Relaxed structures: MgAl2S4 on SnSb2Te4

In the stack, the two sheets are strained by up to about 3% to share a cell.

The stack (Al8Mg4S16Sb6Sn3Te12), relaxed in r2SCAN+rVV10:
49
Lattice="7.4203 0 0 3.7101 6.4261 0 0 0 37.6558" pbc="T T F"
Te 7.419 0.002 6.974
Te 3.709 2.145 6.973
Te 7.419 4.286 6.973
Sb 4.946 0.002 8.643
Sb 8.656 2.145 8.643
Sb 4.946 4.287 8.643
Te 2.472 0.002 10.63
Te 6.183 2.144 10.63
Te 9.893 4.287 10.629
Sn 7.421 0.006 12.531
Sn 3.709 2.145 12.527
Sn 7.419 4.286 12.527
Te 4.946 0.004 14.426
Te 8.655 2.142 14.423
Te 4.947 4.288 14.424
Sb 2.477 0.002 16.407
Sb 6.18 2.146 16.407
Sb 9.891 4.285 16.41
Te 3.711 2.148 18.09
Te 7.426 4.288 18.088
Te 11.12 6.423 18.058
S 0.313 0.174 21.716
S 4.02 0.172 21.674
S 2.164 3.388 21.674
S 5.87 3.384 21.676
Al 2.171 1.248 22.629
Al 5.869 1.246 22.629
Al 4.018 4.451 22.629
Al 7.728 4.456 22.622
S 2.169 1.236 24.786
S 5.873 1.235 24.785
S 4.02 4.446 24.785
S 7.73 4.448 24.78
Mg 0.317 0.158 26.166
Mg 4.028 0.158 26.167
Mg 2.173 3.371 26.168
Mg 5.882 3.371 26.167
S 4.019 2.307 27.542
S 7.729 2.307 27.541
S 5.874 5.52 27.541
S 9.584 5.52 27.541
Al 4.02 2.314 29.698
Al 7.73 2.314 29.698
Al 5.875 5.527 29.698
Al 9.585 5.527 29.698
S 0.31 0.172 30.638
S 4.021 0.172 30.638
S 2.165 3.385 30.638
S 5.876 3.385 30.638
